Relaxed structures: I4/mmm TiGa3(112) on Immm Nb3B4(001)

2 cells of TiGa3(112) on 5 of Nb3B4(001), with [3-1-1] along [2-10]; the film is strained by −0.7% and −3.6% in the plane and +1.1% along its normal. The learned potential PET-MAD placed the film on the substrate, for up to three pairs of terminations. DFT then relaxed up to 6 Å on each side of the interface, with the rest of the substrate held and the rest of the film rigid, and the same atoms of each slab alone.

The interface (40 B, 36 Ga, 30 Nb and 12 Ti atoms), relaxed in r2SCAN+rVV10:
118
Lattice="-6.2822 3.2982 0 -3.1411 -6.5964 0 0 0 40.32" pbc="T T F"
Nb -3.143 -4.948 7.128
Nb -3.143 -1.65 7.128
Nb -6.284 -1.65 7.128
Nb -6.284 1.648 7.128
Nb -3.143 1.648 7.128
B -7.854 -3.302 7.833
B -4.713 -3.302 7.833
B -1.572 -3.302 7.833
B -4.713 -0.004 7.833
B -1.572 -0.004 7.833
B -6.284 -3.3 8.773
B -3.143 -3.3 8.773
B -6.284 -0.002 8.773
B -3.143 -0.002 8.773
B -0.002 -0.002 8.773
Nb -4.715 -4.949 9.675
Nb -7.856 -1.65 9.675
Nb -4.714 -1.65 9.675
Nb -1.573 -1.65 9.675
Nb -4.714 1.648 9.675
B -6.285 -3.299 10.576
B -3.144 -3.299 10.576
B -6.285 -0.001 10.576
B -3.144 -0.001 10.576
B -0.003 -0.001 10.576
B -7.854 -3.298 11.529
B -4.713 -3.298 11.529
B -1.572 -3.298 11.529
B -4.713 0 11.529
B -1.572 0 11.529
Nb -3.141 -4.947 12.261
Nb -6.282 -1.649 12.261
Nb -3.141 -1.649 12.261
Nb -6.282 1.649 12.261
Nb -3.141 1.649 12.261
Nb -7.853 -3.298 14.09
Nb -4.712 -3.298 14.09
Nb -1.571 -3.298 14.09
Nb -4.712 0 14.09
Nb -1.57 0 14.09
B -3.14 -4.949 14.833
B -6.282 -1.648 14.833
B -3.142 -1.649 14.837
B -6.282 1.645 14.833
B -3.143 1.649 14.834
B -4.713 -4.947 15.787
B -7.851 -1.651 15.79
B -1.571 -1.654 15.792
B -4.712 -1.648 15.793
B -4.713 1.648 15.79
Nb -6.284 -3.3 16.684
Nb -3.136 -3.301 16.686
Nb -6.282 -0.005 16.691
Nb -3.148 0 16.69
Nb -6.283 3.295 16.683
B -4.713 -4.949 17.601
B -7.84 -1.664 17.62
B -1.578 -1.662 17.626
B -4.708 -1.648 17.631
B -4.726 1.659 17.624
B -3.131 -4.976 18.49
B -6.296 -4.927 18.497
B -6.257 -1.678 18.527
B -3.144 -1.65 18.497
B -6.306 1.668 18.52
Nb -7.852 -3.292 19.331
Nb -4.66 -3.324 19.303
Nb -7.82 -0.048 19.346
Nb -1.622 0.007 19.299
Nb -4.766 0.04 19.36
Ga -4.83 -4.919 21.523
Ga -2.938 -2.776 21.555
Ga -8.338 -1.95 21.62
Ga -3.411 -0.349 21.613
Ti -5.685 -2.394 21.676
Ti -0.744 -0.811 21.72
Ga -6.264 0.065 21.671
Ga -4.323 2.041 21.677
Ga -3.344 -5.743 23.886
Ga -4.119 -3.289 23.903
Ga -6.9 -2.888 23.942
Ga -2.206 -1.258 23.885
Ga -4.881 -0.798 23.948
Ti -7.628 -0.412 23.913
Ga -5.669 1.659 23.926
Ti -2.914 1.267 23.965
Ga -2.626 -4.164 26.202
Ga -5.366 -3.748 26.219
Ti -8.118 -3.336 26.234
Ti -3.399 -1.685 26.224
Ga -6.146 -1.287 26.207
Ga -1.443 0.356 26.203
Ga -4.195 0.786 26.226
Ga -6.944 1.2 26.21
Ti -3.9 -4.619 28.497
Ga -6.644 -4.212 28.493
Ga -1.932 -2.563 28.493
Ga -4.686 -2.145 28.497
Ga -7.441 -1.729 28.502
Ga -2.729 -0.08 28.502
Ti -5.47 0.329 28.497
Ga -6.256 2.802 28.497
Ga -5.111 -5.057 30.751
Ga -3.224 -3.009 30.789
Ti -5.992 -2.615 30.84
Ga -8.704 -2.203 30.781
Ti -1.281 -0.966 30.84
Ga -3.993 -0.554 30.781
Ga -6.681 -0.11 30.751
Ga -4.794 1.938 30.789
Ti -7.99 -0.606 32.913
Ti -3.279 1.043 32.913
Ga -3.742 -5.9 33.094
Ga -4.536 -3.528 33.086
Ga -5.313 -0.953 33.094
Ga -6.107 1.419 33.086
Ga -7.431 -3.162 33.235
Ga -2.719 -1.512 33.235

The strained slab of I4/mmm TiGa3(112) alone (36 Ga and 12 Ti atoms), relaxed in r2SCAN+rVV10:
48
Lattice="-6.2822 3.2982 0 -3.1411 -6.5964 0 0 0 25.6" pbc="T T F"
Ga -6.293 0.099 6.841
Ga -4.689 -4.835 6.858
Ga -8.322 -2.051 7.041
Ga -2.806 -2.778 7.067
Ga -3.629 -0.404 7.061
Ga -4.386 2.162 7.083
Ti -5.632 -2.417 7.268
Ti -0.921 -0.771 7.266
Ti -7.641 -0.424 9.319
Ti -2.928 1.225 9.31
Ga -3.349 -5.775 9.373
Ga -4.141 -3.325 9.356
Ga -6.956 -2.93 9.416
Ga -2.245 -1.282 9.416
Ga -4.924 -0.827 9.377
Ga -5.714 1.619 9.356
Ga -4.216 0.768 11.649
Ga -2.647 -4.18 11.65
Ga -5.4 -3.754 11.665
Ti -8.155 -3.361 11.698
Ti -3.443 -1.712 11.698
Ga -6.181 -1.305 11.656
Ga -1.47 0.345 11.654
Ga -6.971 1.194 11.666
Ga -6.679 -4.229 13.946
Ga -1.968 -2.579 13.946
Ti -3.936 -4.636 13.951
Ga -4.722 -2.162 13.95
Ga -7.476 -1.746 13.955
Ga -2.765 -0.097 13.955
Ti -5.506 0.312 13.951
Ga -6.292 2.786 13.95
Ga -5.147 -5.074 16.204
Ga -3.259 -3.026 16.242
Ga -8.74 -2.22 16.234
Ga -4.028 -0.571 16.234
Ga -6.717 -0.127 16.204
Ga -4.83 1.921 16.242
Ti -6.028 -2.632 16.293
Ti -1.317 -0.983 16.293
Ti -8.026 -0.623 18.366
Ti -3.315 1.026 18.366
Ga -3.778 -5.917 18.547
Ga -4.572 -3.545 18.539
Ga -5.349 -0.969 18.547
Ga -6.143 1.402 18.539
Ga -7.467 -3.178 18.688
Ga -2.755 -1.529 18.688
